Relaxed crystal structures

Pt2TiSi (Cmcm), relaxed in r2SCAN:
{"group": "Cmcm", "cell": {"a": 3.733, "b": 9.414, "c": 6.832}, "sites": [["Pt", "8f", 0, 0.1374, 0.0473], ["Ti", "4c", 0, 0.4454, 0.25], ["Si", "4c", 0, 0.7272, 0.25]]}

HfTiAl (P63/mmc), relaxed in r2SCAN:
{"group": "P6_3/mmc", "cell": {"a": 4.643, "c": 5.809}, "sites": [["Hf", "2a", 0, 0, 0], ["Ti", "2c", "1/3", "2/3", 0.25], ["Al", "2d", "1/3", "2/3", 0.75]]}

HfTiAl (P63/mmc), relaxed in r2SCAN:
{"group": "P6_3/mmc", "cell": {"a": 4.72, "c": 5.693}, "sites": [["Ti", "2a", 0, 0, 0], ["Hf", "2c", "1/3", "2/3", 0.25], ["Al", "2d", "1/3", "2/3", 0.75]]}

Ti6NbRh5 (Immm), relaxed in r2SCAN:
{"group": "Immm", "cell": {"a": 4.34, "b": 6.369, "c": 13.019}, "sites": [["Ti", "4g", 0, 0.2493, 0], ["Ti", "8l", 0, 0.2511, 0.3333], ["Nb", "2b", 0, 0.5, 0.5], ["Rh", "2c", 0.5, 0.5, 0], ["Rh", "4i", 0, 0, 0.1721], ["Rh", "4j", 0.5, 0, 0.3346]]}

Ti2AlSb3 (P-4m2), relaxed in r2SCAN:
{"group": "P-4m2", "cell": {"a": 3.827, "c": 8.353}, "sites": [["Ti", "2g", 0, 0.5, 0.26], ["Al", "1a", 0, 0, 0], ["Sb", "1b", 0.5, 0.5, 0], ["Sb", "2g", 0, 0.5, 0.6193]]}

CaTiAs2 (R-3m), relaxed in r2SCAN:
{"group": "R-3m", "cell": {"a": 3.821, "c": 20.061}, "sites": [["Ca", "3a", 0, 0, 0], ["Ti", "3b", 0, 0, 0.5], ["As", "6c", 0, 0, 0.2377]]}

CaTiAsTe (R3m), relaxed in r2SCAN:
{"group": "R3m", "cell": {"a": 4.015, "c": 20.749}, "sites": [["Ca", "3a", 0, 0, 0], ["Ti", "3a", 0, 0, 0.5209], ["As", "3a", 0, 0, 0.249], ["Te", "3a", 0, 0, 0.7711]]}

Pt2TiSi (Pnma), relaxed in r2SCAN:
{"group": "Pnma", "cell": {"a": 7.316, "b": 6.73, "c": 4.938}, "sites": [["Ti", "4c", 0.0521, 0.25, 0.1374], ["Pt", "8d", 0.1712, 0.0444, 0.6231], ["Si", "4c", 0.3923, 0.25, 0.8567]]}
